Relaxed structures from a DFT study of Sn on Al's site in Al2O3 (R-3c)

They can include metastable forms, forms that only their symmetry keeps from distorting, and reference structures, such as a clean host or a free molecule. Many lattices were held, and may come from another functional. Learned potentials proposed many of the starting structures, and made any amorphous part.

A supercell with the defect (75 Al, 114 O and 1 Sn atoms, net moment 1 μB), relaxed in HSE06:
190
Lattice="4.7596 10.9917 -4.3321 7.1393 -9.6178 -4.3321 -11.8989 -1.374 -4.3321" pbc="T T T"
Al -0.003 0.002 -11.076
Al -0.002 -2.745 -10.592
Al -2.381 1.37 -10.592
Al 2.379 1.368 -10.589
O -3.11 -5.386 -9.751
O -0.919 -4.131 -9.763
O -3.102 -2.864 -9.756
O 1.65 -2.856 -9.752
O -0.728 -1.255 -9.756
O -3.308 -0.003 -9.756
O 1.461 -0.001 -9.751
O 6.222 0.003 -9.756
O -0.721 1.269 -9.763
O -3.11 2.857 -9.753
O -0.929 4.115 -9.75
O 4.035 -1.256 -9.749
O 4.033 1.262 -9.747
O 1.651 2.841 -9.742
O -3.125 5.371 -9.746
Al -4.762 -5.502 -8.907
Al 0.002 -5.492 -8.909
Al -2.38 -1.374 -8.903
Al 2.387 -1.373 -8.907
Al 7.14 -1.373 -8.908
Al -0.004 2.747 -8.909
Al 4.76 2.744 -8.901
Al -4.763 2.753 -8.907
Al -2.417 6.859 -8.906
Al -4.76 -8.247 -8.423
Al -2.38 -4.134 -8.437
Al 2.392 -4.12 -8.431
Al -4.769 0.007 -8.437
Al 0.011 0.006 -8.437
Al 4.763 0.001 -8.422
Al 9.52 0 -8.432
Al -2.386 4.131 -8.431
Al 2.375 4.092 -8.421
Al -4.767 8.252 -8.42
O -3.837 -9.62 -7.585
O -6.412 -8.361 -7.587
O -1.659 -8.355 -7.577
O -4.034 -6.768 -7.58
O 0.721 -6.754 -7.575
O -6.222 -5.51 -7.592
O -1.461 -5.498 -7.577
O 3.307 -5.486 -7.573
O -4.044 -4.256 -7.599
O 0.746 -4.251 -7.591
O 5.498 -4.23 -7.584
O -1.587 -2.664 -7.636
O -6.433 -2.642 -7.591
O 3.124 -2.634 -7.592
O 7.873 -2.633 -7.585
O -3.893 -1.415 -7.636
O 0.949 -1.374 -7.599
O 5.688 -1.373 -7.587
O 10.442 -1.372 -7.59
O -6.41 -0.107 -7.577
O 3.12 -0.11 -7.58
O 7.87 -0.112 -7.59
O -1.658 -0.042 -7.636
O -4.043 1.509 -7.599
O 0.733 1.483 -7.577
O 5.491 1.486 -7.585
O 10.247 1.485 -7.59
O 3.306 2.74 -7.577
O 8.063 2.742 -7.585
O -6.223 2.757 -7.58
O -1.45 2.771 -7.591
O -4.039 4.022 -7.592
O 0.73 4.001 -7.575
O 5.487 4.008 -7.577
O -6.414 5.612 -7.587
O -1.661 5.606 -7.573
O 3.108 5.591 -7.579
O -3.844 6.876 -7.584
O -6.415 8.134 -7.585
O -1.663 8.131 -7.577
O -4.031 9.733 -7.577
O 0.914 6.844 -7.543
Al -4.815 -2.797 -6.76
Al 0.071 -2.772 -6.76
Al -2.393 1.446 -6.76
Al -7.142 -6.878 -6.743
Al -2.388 -6.875 -6.734
Al 2.373 -6.854 -6.726
Al 4.769 -2.747 -6.742
Al 9.523 -2.746 -6.744
Al -7.139 1.384 -6.734
Al 2.389 1.369 -6.734
Al 7.14 1.37 -6.744
Al -4.764 5.503 -6.742
Al -0.009 5.481 -6.726
Al 4.76 5.491 -6.733
Al -2.383 9.621 -6.734
Al -4.771 -5.508 -6.255
Al -0.006 -5.503 -6.257
Al 4.765 -5.5 -6.258
Al -7.142 -1.365 -6.257
Al 2.397 -1.379 -6.255
Al 7.144 -1.373 -6.26
Al 0.01 2.746 -6.257
Al 4.765 2.75 -6.257
Al -9.523 2.751 -6.256
Al -4.763 2.764 -6.255
Al -2.378 6.876 -6.258
Al 7.135 6.868 -6.258
Al 2.383 -9.605 -6.248
Al 2.368 6.866 -6.248
Sn -2.379 -1.374 -6.021
O 4.036 -9.731 -5.426
O 1.646 -8.133 -5.403
O 6.411 -8.138 -5.424
O -0.924 -6.876 -5.411
O 3.839 -6.867 -5.409
O -3.116 -5.656 -5.407
O 1.648 -5.619 -5.411
O 6.415 -5.614 -5.417
O -5.576 -4.051 -5.432
O -0.726 -4.003 -5.421
O 4.052 -4.018 -5.414
O -3.461 -3.022 -5.401
O 1.537 -2.804 -5.432
O -8.069 -2.739 -5.411
O 6.221 -2.748 -5.42
O -10.245 -1.481 -5.403
O -5.482 -1.491 -5.421
O -0.412 -1.488 -5.401
O 4.041 -1.489 -5.418
O -7.872 0.116 -5.411
O 1.697 0.129 -5.407
O 6.402 0.114 -5.431
O -3.265 0.388 -5.401
O -10.441 1.373 -5.415
O -5.719 1.405 -5.407
O -0.929 1.372 -5.421
O 3.854 1.383 -5.41
O -7.883 2.645 -5.41
O 1.658 2.637 -5.411
O 6.411 2.639 -5.419
O -3.099 2.733 -5.432
O -5.49 4.243 -5.418
O -0.716 4.236 -5.411
O 4.031 4.235 -5.415
O -3.304 5.518 -5.414
O 1.461 5.492 -5.403
O 6.21 5.495 -5.417
O -0.731 6.757 -5.409
O 4.027 6.761 -5.424
O 1.651 8.36 -5.426
O 6.413 8.354 -5.409
O 3.835 9.614 -5.426
Al 4.761 -8.244 -4.575
Al 2.409 -4.149 -4.574
Al -9.521 0.002 -4.569
Al 4.763 -0.003 -4.577
Al 2.384 4.123 -4.569
Al -2.37 4.161 -4.573
Al 4.76 8.243 -4.576
Al -2.372 -4.199 -4.544
Al -4.829 0.032 -4.544
Al 0.063 0.045 -4.544
Al 2.377 -6.881 -4.088
Al -4.79 -2.794 -4.082
Al 0.056 -2.752 -4.082
Al 4.756 -2.759 -4.098
Al -7.162 1.393 -4.089
Al -2.404 1.425 -4.082
Al 2.409 1.384 -4.089
Al 0.012 5.499 -4.088
Al 4.758 5.498 -4.09
O 3.108 -5.393 -3.252
O -1.648 -2.858 -3.285
O -4.03 -1.264 -3.285
O -1.459 0.001 -3.285
O 3.108 5.386 -3.253
O 0.93 -4.132 -3.245
O 3.116 -2.868 -3.241
O 0.756 -1.257 -3.211
O -6.23 0.009 -3.247
O 3.31 0.005 -3.243
O -4.048 1.283 -3.211
O 0.744 1.269 -3.247
O -1.645 2.871 -3.245
O 3.114 2.866 -3.245
O 0.926 4.121 -3.245
Al -2.379 -1.374 -2.425
Al 2.398 -1.375 -2.394
Al 0.005 2.75 -2.401
Al 0.01 -0.008 -1.915
